Relaxed structures from a DFT study of Na on W's site in free-standing monolayer 2H-WSe2

They can include metastable forms and reference structures, such as a clean host or a free molecule. Learned potentials proposed many of the starting structures, and made any amorphous part.

A slab (NaSe72W35, charge -1, net moment 2 μB), relaxed in rev-vdW-DF2:
108
Lattice="19.8263 0 0 -9.9132 17.1701 0 0 0 19" pbc="T T F"
Se 6.609 1.909 7.819
Se 9.914 1.91 7.819
Se 13.219 1.908 7.82
Se 0.001 2.106 7.791
Se 4.958 4.769 7.819
Se 8.262 4.769 7.821
Se 11.566 4.769 7.822
Se 14.87 4.768 7.82
Se -1.67 4.855 7.808
Se 1.67 4.855 7.807
Se 6.611 7.63 7.819
Se 9.914 7.631 7.821
Se 13.216 7.629 7.819
Se -3.309 7.654 7.813
Se 0 7.665 7.814
Se 3.309 7.654 7.812
Se -4.939 10.478 7.813
Se -1.646 10.497 7.813
Se 1.646 10.497 7.813
Se 4.939 10.478 7.813
Se 8.262 10.493 7.82
Se 11.565 10.492 7.82
Se -6.545 13.297 7.808
Se -3.275 13.338 7.814
Se 0 13.347 7.813
Se 3.275 13.338 7.815
Se 6.544 13.297 7.808
Se -8.091 16.118 7.79
Se 8.09 16.117 7.792
Se -4.875 16.19 7.808
Se -1.631 16.209 7.813
Se 1.63 16.209 7.814
Se 4.874 16.189 7.808
Se 3.273 1.889 7.853
Se 16.556 1.888 7.855
Se 9.914 13.39 7.853
Na -0.001 0 9.499
W 9.913 -0.001 9.501
W 4.954 2.86 9.5
W 8.262 2.86 9.501
W 11.566 2.86 9.501
W 14.873 2.86 9.501
W -1.637 2.982 9.5
W 1.64 2.981 9.499
W 6.608 5.724 9.5
W 9.913 5.723 9.501
W 13.219 5.724 9.501
W -3.321 5.764 9.501
W 0 5.777 9.5
W 3.321 5.764 9.5
W -4.956 8.586 9.501
W -1.654 8.603 9.501
W 1.654 8.603 9.5
W 4.956 8.586 9.5
W 8.26 8.585 9.5
W 11.567 8.585 9.501
W -6.582 11.412 9.501
W -3.29 11.437 9.501
W 0 11.447 9.501
W 3.29 11.436 9.501
W 6.582 11.412 9.5
W 9.913 11.449 9.501
W -8.153 14.261 9.5
W -4.911 14.282 9.501
W -1.636 14.301 9.501
W 1.636 14.301 9.501
W 4.911 14.282 9.501
W 8.152 14.259 9.501
W -6.514 17.1 9.5
W 6.513 17.097 9.501
W -3.261 17.165 9.501
W 3.261 17.164 9.501
Se 3.273 1.889 11.146
Se 16.556 1.888 11.147
Se 9.914 13.39 11.148
Se 6.608 1.909 11.181
Se 9.913 1.91 11.183
Se 13.219 1.909 11.182
Se 0.001 2.105 11.208
Se 4.957 4.769 11.18
Se 8.261 4.77 11.18
Se 11.565 4.769 11.18
Se 14.87 4.768 11.182
Se -1.67 4.855 11.193
Se 1.671 4.855 11.192
Se 6.611 7.63 11.182
Se 9.913 7.631 11.18
Se 13.216 7.63 11.183
Se -3.309 7.654 11.188
Se 0 7.665 11.187
Se 3.309 7.654 11.188
Se -4.94 10.478 11.188
Se -1.646 10.497 11.188
Se 1.646 10.496 11.188
Se 4.939 10.477 11.188
Se 8.262 10.492 11.181
Se 11.564 10.493 11.181
Se -6.545 13.297 11.193
Se -3.276 13.338 11.187
Se 0 13.347 11.189
Se 3.275 13.337 11.187
Se 6.545 13.296 11.193
Se -8.091 16.118 11.21
Se 8.091 16.117 11.209
Se -4.875 16.19 11.192
Se -1.631 16.209 11.188
Se 1.63 16.209 11.189
Se 4.874 16.189 11.194

A slab (NaSe72W35, charge -2, net moment 1 μB), relaxed in rev-vdW-DF2:
108
Lattice="19.8263 0 0 -9.9132 17.1701 0 0 0 19" pbc="T T F"
Se 6.602 1.904 7.821
Se 9.913 1.906 7.821
Se 13.224 1.904 7.82
Se 0 2.143 7.785
Se 4.951 4.763 7.822
Se 8.258 4.764 7.823
Se 11.567 4.764 7.823
Se 14.875 4.763 7.821
Se -1.669 4.873 7.803
Se 1.668 4.872 7.803
Se 6.608 7.626 7.821
Se 9.913 7.624 7.821
Se 13.218 7.626 7.821
Se -3.31 7.661 7.814
Se 0 7.678 7.814
Se 3.31 7.66 7.814
Se -4.942 10.483 7.811
Se -1.647 10.503 7.813
Se 1.647 10.503 7.813
Se 4.942 10.483 7.81
Se 8.26 10.484 7.821
Se 11.567 10.484 7.821
Se -6.563 13.307 7.819
Se -3.28 13.338 7.814
Se 0 13.35 7.812
Se 3.28 13.338 7.813
Se 6.563 13.307 7.817
Se 9.914 13.357 7.831
Se -8.11 16.126 7.801
Se 8.111 16.126 7.8
Se -4.876 16.186 7.801
Se -1.633 16.206 7.814
Se 1.633 16.206 7.814
Se 4.876 16.186 7.799
Se 3.254 1.881 7.867
Se 16.573 1.881 7.866
Na 0 0.036 9.499
W 4.948 2.854 9.501
W 8.258 2.855 9.501
W 11.568 2.855 9.5
W 14.878 2.854 9.5
W -1.634 3.011 9.5
W 1.635 3.011 9.501
W 6.604 5.719 9.501
W 9.913 5.718 9.501
W 13.222 5.719 9.501
W -3.319 5.772 9.501
W 0 5.793 9.501
W 3.318 5.771 9.501
W -4.956 8.592 9.501
W -1.655 8.611 9.501
W 1.655 8.611 9.501
W 4.956 8.592 9.501
W 8.26 8.577 9.501
W 11.566 8.577 9.501
W -6.581 11.411 9.5
W -3.293 11.438 9.501
W 3.294 11.438 9.5
W 6.581 11.411 9.5
W 9.913 11.44 9.5
W 0 11.451 9.501
W -8.206 14.246 9.5
W 8.207 14.246 9.499
W -4.91 14.288 9.501
W -1.638 14.299 9.501
W 1.638 14.299 9.5
W 4.91 14.288 9.499
W -6.519 17.067 9.501
W 6.518 17.067 9.499
W -3.266 17.158 9.501
W 0 17.164 9.5
W 3.266 17.158 9.5
Se 3.254 1.88 11.135
Se 16.573 1.881 11.133
Se 6.602 1.904 11.181
Se 9.914 1.906 11.18
Se 13.225 1.904 11.18
Se -0.001 2.142 11.215
Se 4.951 4.763 11.18
Se 8.259 4.764 11.179
Se 11.568 4.764 11.178
Se 14.875 4.763 11.179
Se -1.669 4.872 11.198
Se 1.668 4.872 11.199
Se 6.608 7.626 11.181
Se 9.913 7.624 11.18
Se 13.218 7.626 11.18
Se -3.31 7.661 11.188
Se 0 7.678 11.188
Se 3.31 7.661 11.188
Se -4.943 10.483 11.19
Se -1.647 10.503 11.188
Se 1.647 10.503 11.188
Se 4.943 10.484 11.19
Se 8.26 10.485 11.179
Se 11.567 10.484 11.179
Se -6.564 13.307 11.182
Se -3.28 13.338 11.187
Se 0 13.35 11.188
Se 3.281 13.338 11.186
Se 6.564 13.307 11.181
Se 9.913 13.358 11.168
Se -8.111 16.126 11.199
Se 8.111 16.126 11.197
Se -4.876 16.185 11.201
Se -1.633 16.206 11.187
Se 1.633 16.206 11.186
Se 4.876 16.186 11.199
